Relaxed structures: C2/m NbSb2(001) on R-3c Ga2O3(01-12)

3 cells of NbSb2(001) on 2 of Ga2O3(01-12), with [1-30] along [20-2-1]; the film is strained by −2.8% and −3.0% in the plane and +2.2% along its normal. The learned potential PET-MAD placed the film on the substrate, for up to three pairs of terminations. DFT then relaxed up to 6 Å on each side of the interface, with the rest of the substrate held and the rest of the film rigid, and the same atoms of each slab alone.

The interface (40 Ga, 12 Nb, 60 O and 24 Sb atoms), relaxed in r2SCAN+rVV10:
136
Lattice="4.9855 5.3197 0 -4.9855 5.3197 0 0 0 44.8" pbc="T T F"
O 0.734 3.525 6.614
O -3.223 6.185 6.613
O 1.763 6.185 6.613
O 0.734 8.844 6.614
Ga 2.32 2.64 7.038
Ga -4.808 5.299 7.038
Ga 0.178 5.299 7.038
Ga 2.32 7.96 7.038
O -0.957 1.434 7.602
O -1.532 4.095 7.602
O 3.454 4.095 7.602
O -0.957 6.754 7.602
Ga -0.043 2.933 8.414
Ga -2.447 5.594 8.414
Ga 2.539 5.594 8.414
Ga -0.043 8.253 8.414
O 1.713 2.186 8.846
O -4.201 4.846 8.845
O 0.785 4.846 8.845
O 1.713 7.506 8.846
O -0.766 3.087 10.198
O -1.725 5.749 10.199
O 3.261 5.749 10.199
O -0.766 8.406 10.198
Ga 0.003 4.985 10.569
Ga -2.495 7.646 10.57
Ga 2.491 7.646 10.57
Ga 0.003 10.305 10.569
O 0.98 1.133 11.327
O -3.473 3.793 11.327
O 1.513 3.793 11.327
O 0.98 6.453 11.327
Ga 0 2.605 12.091
Ga -2.493 5.265 12.091
Ga 2.493 5.265 12.091
Ga 0 7.925 12.091
O -0.756 4.502 12.429
O -1.736 7.162 12.429
O 3.249 7.162 12.429
O -0.756 9.822 12.429
O 0.756 2.76 13.857
O -3.249 5.42 13.857
O 1.736 5.42 13.857
O 0.756 8.08 13.857
Ga 0 4.657 14.194
Ga -2.493 7.317 14.194
Ga 2.493 7.317 14.194
Ga 0 9.977 14.194
O -1.513 3.469 14.958
O -0.98 6.129 14.958
O 4.005 6.129 14.958
O -1.513 8.789 14.958
Ga 0 2.281 15.722
Ga -2.493 4.941 15.722
Ga 2.493 4.941 15.722
Ga 0 7.601 15.722
O 0.756 4.178 16.06
O -3.249 6.838 16.06
O 1.736 6.838 16.06
O 0.756 9.498 16.06
O -0.756 2.437 17.488
O -1.736 5.097 17.488
O 3.249 5.097 17.488
O -0.756 7.757 17.488
Ga 0 4.333 17.825
Ga -2.493 6.993 17.825
Ga 2.493 6.993 17.825
Ga 0 9.653 17.825
O 1.51 3.137 18.593
O -4.01 5.803 18.588
O 0.981 5.798 18.572
O 1.517 8.478 18.561
Ga 2.506 4.609 19.35
Ga 0.016 7.288 19.317
Ga -0.021 1.94 19.355
Ga -2.503 4.601 19.352
O -1.703 6.499 19.642
O -0.765 3.841 19.711
O 3.219 6.512 19.707
O -0.757 9.175 19.711
O 0.706 7.459 21.048
O 0.805 2.056 21.104
O 1.691 4.729 21.089
O -3.207 4.832 21.142
Ga -2.398 6.628 21.362
Ga -0.026 4.08 21.46
Ga 2.317 6.623 21.47
Ga 0.089 9.295 21.479
O -1.536 2.751 22.184
O 3.93 5.379 22.172
O -1.018 5.49 22.302
O -1.627 8.025 22.375
Ga -0.12 1.607 22.723
Ga 2.429 4.283 23.006
Ga -2.286 4.186 23.19
O 0.741 8.847 23.245
O 1.702 6.074 23.291
O 0.732 3.399 23.366
Ga -0.169 7.119 23.404
O -4.09 6.206 24.044
Nb 1.232 2.439 25.302
Nb -3.757 4.459 25.255
Nb 1.222 6.148 25.403
Sb 3.35 4.325 25.733
Sb -1.641 2.58 25.899
Sb -1.551 6.091 25.969
Sb 0.544 4.334 27.52
Sb 0.545 7.923 27.497
Sb 0.549 0.782 27.571
Nb -2.293 4.336 28.111
Nb 2.681 6.138 28.089
Nb -2.307 7.888 28.056
Sb -1.399 2.585 30.109
Sb 3.587 4.358 30.109
Sb -1.399 6.132 30.109
Sb 1.271 2.547 30.646
Sb -3.715 4.32 30.646
Sb 1.271 6.094 30.646
Nb 2.144 4.328 32.658
Nb -2.841 6.101 32.658
Nb 2.144 7.875 32.658
Sb -0.688 0.794 33.267
Sb -0.688 4.341 33.267
Sb -0.687 7.887 33.267
Sb 1.502 2.56 34.908
Sb -3.484 4.333 34.908
Sb 1.502 6.107 34.908
Nb -1.324 2.563 35.493
Nb 3.662 4.336 35.493
Nb -1.324 6.109 35.493
Sb -0.307 0.788 37.463
Sb -0.307 4.334 37.463
Sb -0.307 7.881 37.463
Sb 2.531 4.336 38.25
Sb -2.454 6.109 38.25
Sb 2.531 7.882 38.25

The strained slab of C2/m NbSb2(001) alone (12 Nb and 24 Sb atoms), relaxed in r2SCAN+rVV10:
36
Lattice="4.9855 5.3197 0 -4.9855 5.3197 0 0 0 25.92" pbc="T T F"
Sb -1.294 2.674 6.64
Sb 3.692 4.448 6.64
Sb -1.294 6.221 6.64
Nb 1.58 2.674 6.692
Nb -3.405 4.447 6.692
Nb 1.58 6.22 6.692
Sb 0.734 0.9 8.661
Sb 0.734 4.446 8.662
Sb 0.734 7.993 8.661
Nb -2.092 4.448 9.085
Nb 2.894 6.221 9.085
Nb -2.092 7.994 9.085
Sb -1.18 2.687 11.165
Sb 3.805 4.461 11.165
Sb -1.18 6.234 11.165
Sb 1.489 2.649 11.701
Sb -3.497 4.423 11.701
Sb 1.489 6.196 11.701
Nb 2.363 4.43 13.714
Nb -2.623 6.203 13.714
Nb 2.363 7.977 13.714
Sb -0.469 0.897 14.323
Sb -0.469 4.443 14.323
Sb -0.469 7.989 14.323
Sb 1.72 2.662 15.964
Sb -3.265 4.436 15.964
Sb 1.72 6.209 15.964
Nb -1.106 2.665 16.548
Nb 3.88 4.438 16.548
Nb -1.106 6.211 16.548
Sb -0.089 0.89 18.519
Sb -0.089 4.436 18.519
Sb -0.089 7.983 18.519
Sb -2.236 2.664 19.306
Sb 2.749 4.438 19.306
Sb -2.236 6.211 19.306
